Relaxed structures: P-3m1 ZrS2(0001) on Fm-3m CeO2(111)

1 cell of ZrS2(0001) on 1 of CeO2(111), with [1-210] along [10-1]; the film is strained by +4.2% and +4.2% in the plane and −2.4% along its normal. The learned potential PET-MAD placed the film on the substrate, for up to three pairs of terminations. DFT then relaxed up to 6 Å on each side of the interface, with the rest of the substrate held and the rest of the film rigid, and the same atoms of each slab alone.

The interface (6 Ce, 12 O, 8 S and 4 Zr atoms), relaxed in r2SCAN+rVV10:
30
Lattice="3.8341 0 0 -1.917 3.3204 0 0 0 53.76" pbc="T T F"
O 0.004 0.002 7.185
Ce 1.919 1.106 7.94
O 0.002 2.215 8.739
O 1.918 1.107 10.26
Ce -0.002 2.216 11.056
O 0 0 11.83
O 0 2.214 13.393
Ce 0 0 14.175
O 1.917 1.107 14.958
O 0 0 16.523
Ce 1.917 1.107 17.306
O 0 2.214 18.088
O 1.917 1.107 19.652
Ce 0 2.214 20.434
O 0 0 21.228
O -0.001 2.214 22.753
Ce 3.834 0 23.541
O 1.916 1.107 24.298
S 3.83 0.002 26.84
Zr -0.004 2.215 28.203
S 1.913 1.109 29.566
S 3.826 0.004 32.551
Zr -0.009 2.218 33.924
S 1.909 1.111 35.295
S 3.826 0.004 38.269
Zr -0.009 2.218 39.641
S 1.909 1.111 41.013
S 1.914 3.317 43.962
Zr 0.002 2.205 45.33
S 1.915 1.108 46.695

The strained slab of P-3m1 ZrS2(0001) alone (8 S and 4 Zr atoms), relaxed in r2SCAN+rVV10:
12
Lattice="3.8341 0 0 -1.917 3.3204 0 0 0 33.6" pbc="T T F"
S 1.905 3.316 6.892
Zr -0.013 2.207 8.259
S 1.905 1.105 9.626
S 3.823 0.005 12.564
Zr -0.011 2.219 13.936
S 1.906 1.113 15.308
S 3.823 0.005 18.282
Zr -0.011 2.219 19.654
S 1.906 1.113 21.025
S 1.911 3.319 23.974
Zr -0.001 2.207 25.343
S 1.913 1.11 26.708
